Relaxed structures from a DFT study of an O vacancy near the interface of Al2O3 on GaN(0001)

They can include metastable forms and reference structures, such as a clean host or a free molecule. Learned potentials proposed many of the starting structures, and made any amorphous part.

A periodic cell (Al52Ga75H4N75O78, charge +2), relaxed in r2SCAN:
284
Lattice="11.4785 0 0 -0.4415 11.47 0 -0.3313 -0.3754 23.6772" pbc="T T T"
N 7.848 5.498 0.037
N 0.791 10.092 0.044
N 8.732 2.454 0.118
N 2.521 4.021 0.077
N 10.945 4.792 0.106
N 6.527 0.172 0.238
N 0.326 1.692 0.193
N 4.735 6.27 0.165
N 6.949 8.555 0.154
N 3.889 9.362 0.187
N 1.669 7.069 0.263
N 10.032 7.838 0.312
N 9.145 10.891 0.303
Ga 5.149 1.489 0.671
Ga 2.146 2.207 0.692
Ga 7.346 3.74 0.675
Ga 2.536 10.632 0.747
Ga 10.466 3.018 0.765
Ga 4.303 4.474 0.753
Ga 1.208 5.248 0.798
Ga 9.565 6.002 0.8
Ga 6.542 6.749 0.773
Ga 3.466 7.572 0.825
Ga 0.33 8.363 0.846
Ga 5.652 9.827 0.828
Ga 10.959 11.343 0.805
Ga 8.287 0.733 0.861
Ga 8.667 9.085 0.897
N 5.165 1.444 2.667
N 2.09 2.206 2.669
N 10.48 2.978 2.722
N 7.375 3.733 2.68
N 4.286 4.495 2.721
N 1.201 5.267 2.748
N 6.506 6.788 2.74
N 2.521 10.622 2.715
N 10.933 11.377 2.749
N 8.266 0.693 2.791
N 9.586 6.016 2.758
N 3.415 7.563 2.768
N 0.329 8.332 2.785
N 8.697 9.09 2.821
N 5.625 9.853 2.77
Ga 3.408 0.94 3.333
Ga 5.619 3.217 3.328
Ga 6.484 0.183 3.366
Ga 0.33 1.703 3.352
Ga 8.705 2.49 3.366
Ga 2.523 3.979 3.35
Ga 10.914 4.753 3.386
Ga 7.816 5.501 3.364
Ga 4.74 6.275 3.364
Ga 1.648 7.044 3.396
Ga 10.029 7.801 3.396
Ga 6.931 8.566 3.41
Ga 3.847 9.358 3.376
Ga 0.774 10.115 3.402
Ga 9.158 10.881 3.4
N 6.486 0.172 5.327
N 3.388 0.933 5.301
N 0.31 1.692 5.319
N 8.706 2.474 5.331
N 5.611 3.222 5.298
N 2.503 3.982 5.318
N 10.901 4.751 5.35
N 7.81 5.518 5.329
N 4.725 6.289 5.336
N 3.837 9.353 5.344
N 1.628 7.04 5.359
N 10.018 7.802 5.359
N 6.933 8.579 5.365
N 0.751 10.103 5.352
N 9.153 10.869 5.356
Ga 8.263 0.681 5.942
Ga 5.15 1.444 5.929
Ga 4.276 4.489 5.914
Ga 11.357 -0.085 5.984
Ga 2.067 2.199 5.958
Ga 10.474 2.963 5.976
Ga 7.372 3.738 5.951
Ga 1.183 5.25 5.976
Ga 9.569 6.019 5.981
Ga 6.497 6.793 5.964
Ga 3.393 7.565 5.951
Ga 0.299 8.322 5.977
Ga 8.704 9.086 5.991
Ga 5.609 9.859 5.961
Ga 2.508 10.63 5.964
N 11.363 -0.102 7.949
N 8.267 0.669 7.898
N 5.132 1.44 7.883
N 2.051 2.196 7.927
N 10.478 2.953 7.948
N 7.367 3.743 7.916
N 4.262 4.493 7.874
N 6.486 6.81 7.939
N 3.371 7.571 7.939
N 0.281 8.313 7.942
N 5.607 9.86 7.937
N 2.486 10.624 7.93
N 1.161 5.245 7.962
N 9.545 6.014 7.953
N 8.702 9.08 7.969
Ga 6.491 0.206 8.5
Ga 8.695 2.45 8.525
Ga 5.592 3.219 8.485
Ga 2.515 3.967 8.538
Ga 4.714 6.268 8.456
Ga 1.586 7.039 8.525
Ga 3.826 9.383 8.505
Ga 3.375 0.935 8.558
Ga 0.308 1.665 8.612
Ga 10.852 4.743 8.594
Ga 7.781 5.522 8.591
Ga 10.012 7.781 8.602
Ga 6.933 8.594 8.575
Ga 0.737 10.078 8.609
Ga 9.155 10.882 8.572
N 6.476 0.251 10.434
N 5.58 3.233 10.425
N 4.672 6.287 10.427
N 3.356 0.93 10.523
N 8.688 2.456 10.462
N 2.539 3.966 10.51
N 1.605 7.025 10.544
N 3.814 9.381 10.512
N 9.179 10.886 10.527
N 0.305 1.636 10.613
N 10.813 4.755 10.592
N 7.694 5.55 10.599
N 10.014 7.745 10.571
N 6.928 8.632 10.605
N 0.747 10.009 10.583
Ga 3.374 7.586 10.789
Ga 1.174 5.213 11.047
Ga 5.587 9.977 11.04
Ga 5.129 1.483 11.071
Ga 10.422 2.917 11.114
Ga 7.336 3.696 11.068
Ga 4.311 4.501 11.064
Ga 6.351 6.869 11.141
Ga 8.76 9.121 11.111
Ga 8.246 0.676 11.164
Ga 2.066 2.207 11.207
Ga 2.466 10.629 11.192
Ga -0.106 -0.18 11.291
Ga 9.449 6.024 11.289
Ga 0.281 8.237 11.29
H 8.261 0.598 12.697
O 4.887 1.702 12.942
O 7.293 3.251 12.872
O 4.948 4.705 12.868
O 1.168 5.068 12.867
O 5.428 7.429 12.883
O 9.146 9.047 12.944
O 5.334 10.354 12.85
O 10.352 2.942 13.037
O 2.546 10.911 13.044
O 1.798 2.471 13.063
O -0.23 10.808 13.108
O 8.82 6.177 13.167
O 0.254 7.891 13.195
Al 0.419 3.657 13.722
Al 4.554 0.02 13.772
Al 5.617 3.191 13.754
Al 4.524 6.158 13.808
Al 8.719 2.834 13.867
Al 8.485 7.756 13.858
Al 5.481 8.94 13.857
Al 1.011 6.438 14.046
Al 10.731 9.297 14.08
O 2.852 6.589 14.167
Al 1.184 11.24 14.284
Al 2.725 2.511 14.592
O -0.409 5.101 14.617
O 7.045 8.549 14.743
O 8.669 1.28 14.763
O 4.119 3.552 14.938
Al 9.37 5.638 14.981
O 4.33 9.431 15.005
O 5.586 0.474 15.109
O 3.123 0.824 15.097
O 9.734 7.611 15.12
O 0.482 0.856 15.209
O 8.9 3.953 15.167
O 0.783 9.716 15.209
O 6.617 2.943 15.258
O 9.514 10.253 15.266
Al 10.204 0.532 15.375
O 1.274 3.298 15.369
O 4.959 6.487 15.493
Al 7.077 1.168 15.659
O 7.604 5.934 15.762
O 1.157 6.374 15.929
Al 8.031 9.642 15.989
Al 2.964 6.587 16.053
Al 6.499 7.242 16.234
Al 7.451 4.181 16.32
Al 0.15 4.969 16.363
Al 4.573 0.896 16.561
O 7.263 11.054 16.594
Al 0.623 2.028 16.696
Al 4.387 4.009 16.671
Al 4.131 9.243 16.699
O 10.335 1.519 16.824
O 2.68 8.221 16.781
Al 1.095 9.119 16.835
O 10.048 5.787 16.872
Al 9.687 7.53 17.029
O 8.023 8.23 17.031
O 6.223 1.459 17.277
O 3.848 2.409 17.262
O 3.222 5.247 17.27
O 5.955 4.492 17.394
O 5.404 8.152 17.383
O -0.576 8.774 17.4
O 0.115 3.632 17.532
O 3.998 10.818 17.496
O 8.563 3.855 17.757
Al 7.181 0.344 18.135
O 1.557 1.395 18.088
Al 9.56 2.468 18.057
O 1.581 9.861 18.439
Al 9.111 5.329 18.709
O 8.535 1.18 18.776
O 9.685 7.145 18.925
Al 3.353 2.355 18.979
Al 10.342 9.354 19.033
Al 5.073 7.697 19.084
Al 1.579 -0.005 19.186
Al 5.9 4.639 19.226
Al 2.902 5.37 19.235
O -0.598 11.053 19.222
O 2.176 3.708 19.311
O 4.631 6.018 19.338
O 1.595 6.658 19.293
O 8.722 10.086 19.293
O 5.938 10.766 19.287
Al 0.35 3.503 19.393
O 3.74 8.826 19.41
Al 4.115 10.668 19.411
O 10.614 2.208 19.482
O 10.697 4.938 19.536
O 3.411 0.624 19.605
Al 1.926 8.45 19.618
Al 9.913 0.519 19.696
O 4.845 3.25 19.676
O 7.558 5.193 19.703
Al -0.227 6.672 19.829
O 6.519 8.07 19.942
Al 7.167 9.649 19.865
O 0.086 8.511 20.05
O 1.578 -0.287 21.114
O 0.561 3.629 21.303
O 3.017 5.193 21.257
O 3.961 10.621 21.334
O 9.349 0.626 21.412
O 6.734 2.074 21.352
O 2.022 8.628 21.441
O 3.401 2.307 21.547
O 5.794 4.791 21.5
Al 5.245 2.937 21.558
O 8.96 3.848 21.583
Al 7.604 5.132 21.649
O 10.79 6.351 21.57
O 7.279 9.742 21.628
Al 3.151 0.474 21.684
O 8.03 6.92 21.732
O 4.822 7.647 21.721
O 10.042 9.274 21.762
Al 0.47 9.592 21.774
Al 8.348 2.131 21.911
Al 2.251 3.685 21.86
Al 10.612 4.526 21.883
Al 6.633 8.064 21.897
Al 4.454 5.904 21.978
Al 3.643 8.995 22.011
Al 9.627 7.541 22.168
Al 8.778 10.482 22.166
H -0.03 1.296 22.848
H 6.235 -0.231 22.894
H 1.333 6.722 22.92
N 5.253 2.871 23.649
N 3.08 0.518 23.651

A periodic cell (Al52Ga75H4N75O78), relaxed in r2SCAN:
284
Lattice="11.4785 0 0 -0.4415 11.47 0 -0.3313 -0.3754 23.6772" pbc="T T T"
N 7.855 5.498 0.038
N 0.79 10.087 0.039
N 8.734 2.46 0.114
N 2.521 4.009 0.074
N 10.948 4.786 0.123
N 6.534 0.172 0.232
N 0.332 1.688 0.192
N 4.741 6.266 0.179
N 6.957 8.554 0.15
N 3.898 9.364 0.187
N 1.677 7.062 0.254
N 10.036 7.833 0.297
N 9.149 10.891 0.286
Ga 5.154 1.484 0.673
Ga 2.154 2.197 0.7
Ga 7.347 3.74 0.676
Ga 2.541 10.628 0.744
Ga 10.47 3.009 0.771
Ga 4.306 4.466 0.754
Ga 1.219 5.242 0.802
Ga 9.569 6.002 0.805
Ga 6.551 6.75 0.776
Ga 3.473 7.574 0.823
Ga 0.336 8.357 0.836
Ga 5.662 9.826 0.827
Ga 10.962 11.336 0.8
Ga 8.293 0.733 0.853
Ga 8.676 9.085 0.889
N 5.179 1.436 2.665
N 2.108 2.197 2.672
N 10.497 2.967 2.721
N 7.389 3.725 2.675
N 4.301 4.484 2.715
N 1.222 5.257 2.744
N 6.525 6.782 2.734
N 2.535 10.617 2.708
N 10.95 11.369 2.741
N 8.281 0.688 2.779
N 9.606 6.009 2.755
N 3.43 7.557 2.759
N 0.349 8.325 2.771
N 8.716 9.086 2.811
N 5.642 9.849 2.763
Ga 3.426 0.929 3.344
Ga 5.635 3.209 3.335
Ga 6.501 0.178 3.37
Ga 0.349 1.692 3.359
Ga 8.72 2.481 3.371
Ga 2.543 3.97 3.364
Ga 10.937 4.744 3.389
Ga 7.834 5.493 3.364
Ga 4.757 6.266 3.36
Ga 1.667 7.037 3.397
Ga 10.053 7.797 3.392
Ga 6.949 8.563 3.41
Ga 3.863 9.351 3.374
Ga 0.792 10.106 3.406
Ga 9.175 10.879 3.398
N 6.512 0.164 5.319
N 3.417 0.918 5.306
N 0.342 1.681 5.316
N 8.734 2.459 5.326
N 5.638 3.211 5.296
N 2.535 3.969 5.323
N 10.937 4.736 5.343
N 7.841 5.503 5.315
N 4.753 6.276 5.313
N 1.658 7.027 5.343
N 10.057 7.794 5.342
N 3.86 9.34 5.323
N 9.181 10.869 5.344
N 6.959 8.574 5.352
N 0.782 10.092 5.351
Ga 5.18 1.433 5.946
Ga 4.31 4.487 5.932
Ga 8.284 0.669 5.958
Ga 2.099 2.185 5.975
Ga 10.503 2.949 5.98
Ga 7.4 3.724 5.958
Ga 1.219 5.246 5.992
Ga 9.603 6.009 5.968
Ga 6.523 6.78 5.956
Ga 3.427 7.551 5.954
Ga 0.34 8.305 5.99
Ga 8.74 9.08 5.972
Ga 5.622 9.852 5.966
Ga 2.544 10.608 5.987
Ga 10.946 11.374 5.991
N -0.076 -0.111 7.945
N 8.29 0.652 7.907
N 5.169 1.428 7.89
N 2.093 2.177 7.936
N 10.512 2.933 7.94
N 7.407 3.722 7.909
N 4.311 4.494 7.878
N 9.595 6.002 7.919
N 6.533 6.795 7.901
N 3.42 7.547 7.899
N 0.342 8.291 7.943
N 8.76 9.077 7.92
N 5.613 9.853 7.916
N 2.537 10.593 7.942
N 1.211 5.239 7.963
Ga 6.509 0.178 8.538
Ga 8.731 2.432 8.544
Ga 5.627 3.208 8.506
Ga 2.567 3.957 8.544
Ga 4.762 6.283 8.504
Ga 6.974 8.599 8.512
Ga 3.419 0.905 8.58
Ga 0.344 1.652 8.629
Ga 10.895 4.73 8.578
Ga 7.831 5.511 8.568
Ga 1.675 7.035 8.581
Ga 10.057 7.77 8.578
Ga 3.854 9.315 8.582
Ga 0.782 10.064 8.613
Ga 9.191 10.866 8.574
N 5.622 3.214 10.434
N 4.758 6.322 10.432
N 6.99 8.656 10.441
N 6.49 0.213 10.473
N 3.399 0.886 10.533
N 8.734 2.432 10.482
N 2.598 3.951 10.504
N 7.791 5.521 10.538
N 10.06 7.736 10.53
N 9.219 10.878 10.518
N 0.341 1.623 10.627
N 10.863 4.73 10.55
N 1.721 7.012 10.565
N 3.835 9.255 10.55
N 0.788 10.001 10.575
Ga 1.221 5.198 10.995
Ga 5.157 1.468 11.141
Ga 10.468 2.914 11.145
Ga 7.38 3.696 11.056
Ga 4.38 4.531 11.076
Ga 6.499 6.876 11.084
Ga 8.775 9.104 11.08
Ga 5.619 9.898 11.054
Ga 8.272 0.646 11.179
Ga 2.123 2.185 11.194
Al 3.471 7.487 11.162
Ga 0.335 8.215 11.229
Ga 2.533 10.566 11.208
Ga 9.524 6.009 11.268
Ga -0.513 11.26 11.3
H 8.293 0.571 12.712
O 1.052 5.024 12.821
O 6.556 7.512 12.838
O 7.313 3.313 12.868
O 4.828 4.711 12.895
O 9.082 8.996 12.914
O 5.321 10.118 12.864
O 4.874 1.721 12.972
O 1.849 2.45 13.035
O 10.396 3.001 13.09
O 9.008 6.16 13.129
O 0.197 7.864 13.129
O -0.26 10.736 13.108
O 2.526 10.845 13.066
Ga 3.992 6.393 13.524
Al 5.595 3.236 13.749
Al 8.155 7.712 13.66
Al 0.515 3.591 13.777
Al 8.723 2.917 13.898
Al 0.824 6.397 13.902
Al 5.446 8.653 13.92
Al 4.14 11.176 13.901
Al 10.573 9.22 14.065
Al 1.142 11.099 14.307
Al 2.813 2.375 14.537
O 2.413 6.311 14.683
O 8.695 1.35 14.766
O -0.282 5.274 14.841
Al 9.35 5.771 14.907
O 5.044 7.103 14.944
O 7.025 8.734 14.873
O 4.244 9.597 14.937
O 4.151 3.461 14.979
O 5.62 0.508 15.088
O 9.62 7.653 15.099
O 3.135 0.711 15.157
O 0.486 0.77 15.233
O 6.69 2.991 15.226
O 8.959 4.07 15.166
O 0.699 9.575 15.215
O 9.474 10.286 15.233
O 1.364 3.151 15.344
Al 10.199 0.54 15.375
Al 7.089 1.22 15.648
O 7.493 5.996 15.653
Al 8.014 9.707 16
Al 6.487 7.385 16.105
Al 7.448 4.265 16.271
Al 2.477 6.557 16.416
Al 4.562 0.882 16.529
Al -0.113 5.177 16.642
Al 4.082 9.24 16.616
O 7.309 11.15 16.626
Al 0.645 2.035 16.661
Al 4.318 3.967 16.677
O 10.344 1.543 16.824
O 0.767 6.673 16.824
O 2.648 8.26 16.814
Al 0.956 8.975 16.864
O 9.743 5.862 16.959
Al 9.591 7.636 17.036
O 7.955 8.31 17.1
O 6.187 1.505 17.265
O 3.808 2.379 17.288
O 5.894 4.541 17.334
O 3.198 5.236 17.34
O 5.326 8.107 17.324
O 10.73 8.929 17.433
O 0.087 3.66 17.504
O 4.007 10.798 17.486
O 8.5 3.858 17.758
Al 9.532 2.488 18.039
Al 7.152 0.406 18.134
O 1.519 1.426 18.136
O 1.533 9.831 18.448
Al 9.051 5.387 18.7
O 8.506 1.225 18.798
Al 3.297 2.332 18.979
O 9.674 7.234 19.011
Al 5.062 7.701 19.036
Al 10.275 9.345 19.113
Al 1.546 -0.026 19.181
Al 5.877 4.647 19.163
O 5.916 10.814 19.285
O -0.625 11.057 19.295
Al 0.324 3.516 19.374
O 2.151 3.708 19.351
Al 2.917 5.353 19.353
O 4.633 6.027 19.369
O 1.648 6.658 19.436
O 3.742 8.828 19.435
O 8.686 10.149 19.369
Al 4.101 10.665 19.376
O 10.579 2.241 19.481
O 10.694 4.987 19.453
O 3.391 0.605 19.604
Al 1.934 8.462 19.645
Al 9.884 0.542 19.699
O 4.816 3.278 19.669
O 7.515 5.215 19.696
Al -0.219 6.692 19.834
O 6.485 8.102 19.928
Al 7.12 9.687 19.868
O 0.098 8.522 20.083
O 1.577 -0.287 21.131
O 6.729 2.092 21.344
O 0.536 3.651 21.302
O 3.039 5.164 21.295
O 3.974 10.628 21.335
O 9.337 0.648 21.425
O 3.396 2.297 21.541
Al 5.237 2.951 21.548
O 5.791 4.785 21.538
O 2.031 8.646 21.469
O 8.955 3.866 21.577
Al 7.588 5.136 21.645
O 10.775 6.332 21.569
O 7.243 9.757 21.638
Al 3.155 0.463 21.675
O 8.012 6.924 21.722
O 4.824 7.643 21.745
O 10.021 9.27 21.751
Al 0.471 9.593 21.77
Al 8.341 2.143 21.906
Al 2.234 3.663 21.859
Al 10.601 4.529 21.918
Al 6.622 8.071 21.888
Al 4.468 5.903 22
Al 3.656 9.004 22.008
Al 8.761 10.487 22.145
Al 9.615 7.535 22.151
H -0.023 1.29 22.848
H 6.237 -0.233 22.888
H 1.344 6.714 22.911
N 3.086 0.514 23.649
N 5.254 2.866 23.648

A periodic cell (Al52Ga75H4N75O78, charge +1, net moment 1 μB), relaxed in r2SCAN:
284
Lattice="11.4785 0 0 -0.4415 11.47 0 -0.3313 -0.3754 23.6772" pbc="T T T"
N 7.849 5.498 0.032
N 0.79 10.092 0.037
N 8.732 2.454 0.115
N 2.522 4.02 0.07
N 10.944 4.791 0.102
N 6.95 8.556 0.149
N 6.528 0.173 0.233
N 0.326 1.692 0.189
N 4.736 6.269 0.159
N 3.89 9.363 0.181
N 1.669 7.069 0.256
N 10.032 7.838 0.308
N 9.145 10.892 0.298
Ga 5.149 1.489 0.671
Ga 2.147 2.207 0.692
Ga 7.346 3.74 0.675
Ga 2.536 10.632 0.743
Ga 10.466 3.018 0.765
Ga 4.303 4.473 0.75
Ga 1.208 5.247 0.794
Ga 9.565 6.002 0.799
Ga 6.543 6.75 0.77
Ga 3.467 7.573 0.819
Ga 0.33 8.363 0.843
Ga 5.653 9.828 0.825
Ga 10.959 11.342 0.803
Ga 8.287 0.733 0.86
Ga 8.668 9.085 0.896
N 5.164 1.445 2.663
N 2.09 2.207 2.666
N 10.48 2.978 2.719
N 7.374 3.734 2.676
N 4.286 4.495 2.713
N 1.201 5.266 2.74
N 6.507 6.789 2.733
N 2.521 10.624 2.707
N 10.933 11.378 2.744
N 8.266 0.694 2.788
N 9.586 6.017 2.754
N 3.415 7.564 2.758
N 0.328 8.334 2.777
N 8.696 9.092 2.817
N 5.626 9.854 2.763
Ga 3.407 0.94 3.336
Ga 5.617 3.22 3.331
Ga 6.483 0.184 3.369
Ga 0.33 1.704 3.355
Ga 8.704 2.491 3.369
Ga 2.524 3.981 3.353
Ga 10.915 4.754 3.388
Ga 7.815 5.504 3.367
Ga 4.74 6.276 3.361
Ga 1.647 7.045 3.392
Ga 10.03 7.803 3.397
Ga 6.931 8.568 3.413
Ga 3.847 9.359 3.373
Ga 0.774 10.116 3.403
Ga 9.158 10.883 3.402
N 6.484 0.174 5.325
N 3.387 0.934 5.299
N 0.31 1.695 5.316
N 8.705 2.476 5.329
N 5.609 3.227 5.296
N 2.504 3.985 5.314
N 10.9 4.754 5.345
N 7.809 5.522 5.327
N 4.725 6.291 5.32
N 1.625 7.042 5.343
N 3.836 9.356 5.328
N 0.751 10.106 5.347
N 10.018 7.805 5.354
N 6.931 8.581 5.361
N 9.153 10.872 5.354
Ga 8.261 0.682 5.947
Ga 5.149 1.448 5.933
Ga 4.275 4.5 5.925
Ga 3.392 7.566 5.947
Ga 11.358 -0.084 5.988
Ga 2.068 2.203 5.963
Ga 10.474 2.967 5.979
Ga 7.37 3.742 5.955
Ga 1.185 5.257 5.981
Ga 9.568 6.022 5.984
Ga 6.49 6.795 5.972
Ga 0.302 8.322 5.982
Ga 8.703 9.087 5.994
Ga 5.602 9.859 5.969
Ga 2.51 10.627 5.972
N 11.362 -0.098 7.948
N 8.264 0.672 7.898
N 5.13 1.449 7.883
N 2.053 2.2 7.926
N 10.476 2.957 7.947
N 7.365 3.748 7.915
N 4.261 4.51 7.876
N 9.544 6.018 7.95
N 6.479 6.815 7.936
N 3.368 7.573 7.897
N 0.285 8.315 7.935
N 5.597 9.86 7.932
N 2.489 10.621 7.928
N 1.163 5.251 7.953
N 8.703 9.084 7.965
Ga 6.483 0.203 8.5
Ga 8.692 2.455 8.527
Ga 5.584 3.233 8.49
Ga 2.515 3.977 8.542
Ga 4.691 6.3 8.499
Ga 3.813 9.349 8.543
Ga 3.374 0.93 8.56
Ga 0.308 1.669 8.613
Ga 10.859 4.752 8.594
Ga 7.775 5.532 8.592
Ga 1.613 7.052 8.553
Ga 10.02 7.785 8.603
Ga 6.929 8.598 8.573
Ga 0.741 10.076 8.609
Ga 9.154 10.883 8.574
N 6.474 0.256 10.433
N 5.575 3.245 10.428
N 4.663 6.319 10.433
N 3.352 0.933 10.523
N 8.685 2.459 10.463
N 2.538 3.973 10.511
N 1.59 7.025 10.505
N 3.808 9.369 10.496
N 9.177 10.89 10.529
N 0.304 1.639 10.614
N 10.811 4.752 10.587
N 7.701 5.555 10.594
N 10.008 7.752 10.571
N 6.927 8.643 10.591
N 0.745 10.013 10.583
Ga 1.176 5.237 11.039
Ga 5.561 9.972 11.016
Ga 5.125 1.493 11.062
Ga 10.421 2.922 11.112
Ga 7.333 3.706 11.063
Ga 4.312 4.542 11.059
Ga 6.346 6.875 11.133
Ga 8.752 9.123 11.111
Ga 8.24 0.678 11.16
Ga 2.068 2.217 11.202
Ga 3.345 7.582 11.181
Ga 2.483 10.611 11.18
Ga 9.453 6.026 11.282
Ga 0.294 8.223 11.275
Ga -0.543 11.289 11.286
H 8.263 0.609 12.694
O 5.345 10.351 12.842
O 4.894 1.703 12.941
O 7.293 3.262 12.871
O 4.931 4.711 12.879
O 1.139 5.079 12.864
O 10.353 2.947 13.042
O 5.639 7.386 12.952
O 9.127 9.04 12.951
O 2.548 10.927 13.041
O 1.798 2.478 13.061
O -0.236 10.804 13.111
O 8.839 6.168 13.171
O 0.241 7.886 13.202
Al 4.568 0.021 13.748
Al 5.612 3.204 13.748
Al 0.422 3.662 13.723
Al 4.515 6.198 13.783
Al 5.52 8.941 13.849
Al 8.717 2.835 13.863
Al 8.456 7.745 13.856
Al 1.006 6.439 14.059
Al 10.723 9.288 14.068
O 2.833 6.521 14.246
Al 1.187 11.229 14.28
Al 2.726 2.504 14.586
O -0.403 5.1 14.644
O 8.672 1.28 14.763
O 7.062 8.576 14.786
O 4.125 3.527 14.946
Al 9.367 5.64 14.967
O 4.346 9.395 14.992
O 5.588 0.454 15.103
O 3.124 0.822 15.109
O 9.716 7.598 15.125
O 0.487 0.85 15.208
O 8.899 3.954 15.166
O 0.788 9.707 15.21
O 6.62 2.939 15.252
O 9.523 10.25 15.274
Al 10.208 0.528 15.368
O 1.279 3.289 15.373
O 4.959 6.489 15.493
Al 7.074 1.164 15.651
O 7.603 5.937 15.766
O 1.125 6.405 15.981
Al 8.042 9.641 16.005
Al 2.953 6.572 16.078
Al 6.493 7.246 16.225
Al 7.45 4.18 16.313
Al 0.135 4.985 16.386
Al 4.561 0.889 16.544
O 7.272 11.059 16.598
Al 0.626 2.028 16.687
Al 4.385 4 16.667
Al 4.14 9.233 16.683
O 10.338 1.515 16.821
O 2.69 8.215 16.797
Al 1.097 9.099 16.83
O 10.028 5.784 16.9
Al 9.685 7.531 17.026
O 8.03 8.236 17.059
O 6.214 1.455 17.268
O 3.847 2.402 17.269
O 3.218 5.23 17.287
O 5.953 4.483 17.392
O 5.41 8.154 17.389
O -0.574 8.769 17.403
O 0.11 3.63 17.535
O 3.998 10.808 17.486
O 8.558 3.846 17.758
Al 7.176 0.347 18.129
O 1.551 1.394 18.089
Al 9.56 2.462 18.052
O 1.583 9.855 18.438
Al 9.116 5.331 18.696
O 8.532 1.178 18.775
O 9.692 7.156 18.942
Al 3.354 2.35 18.979
Al 10.336 9.337 19.036
Al 5.076 7.694 19.082
Al 1.575 -0.012 19.18
Al 5.902 4.636 19.218
Al 2.905 5.362 19.237
O -0.6 11.042 19.222
O 2.175 3.701 19.32
O 4.634 6.015 19.34
O 1.598 6.653 19.299
O 8.721 10.088 19.301
O 5.935 10.767 19.282
Al 0.348 3.495 19.392
O 3.743 8.822 19.419
Al 4.113 10.664 19.398
O 10.611 2.201 19.481
O 10.697 4.935 19.54
O 3.411 0.619 19.601
Al 1.93 8.447 19.616
Al 9.91 0.51 19.69
O 4.846 3.25 19.678
O 7.56 5.195 19.697
Al -0.223 6.67 19.833
O 6.519 8.07 19.944
Al 7.163 9.65 19.861
O 0.093 8.51 20.056
O 1.579 -0.29 21.11
O 6.735 2.07 21.348
O 0.559 3.623 21.304
O 3.02 5.189 21.255
O 3.963 10.621 21.33
O 9.349 0.624 21.409
O 2.025 8.626 21.441
O 3.402 2.302 21.543
O 5.797 4.789 21.499
Al 5.247 2.936 21.557
O 8.96 3.846 21.58
Al 7.606 5.131 21.644
O 10.793 6.348 21.573
O 7.275 9.744 21.625
Al 3.153 0.471 21.68
O 8.031 6.919 21.728
O 4.824 7.645 21.72
O 10.039 9.272 21.758
Al 0.472 9.589 21.768
Al 8.348 2.128 21.908
Al 2.251 3.68 21.855
Al 10.611 4.524 21.88
Al 6.634 8.064 21.894
Al 4.457 5.902 21.975
Al 3.647 8.995 22.005
Al 9.627 7.539 22.165
Al 8.776 10.48 22.163
H -0.03 1.297 22.845
H 6.236 -0.227 22.889
H 1.332 6.722 22.913
N 3.08 0.518 23.646
N 5.253 2.871 23.644
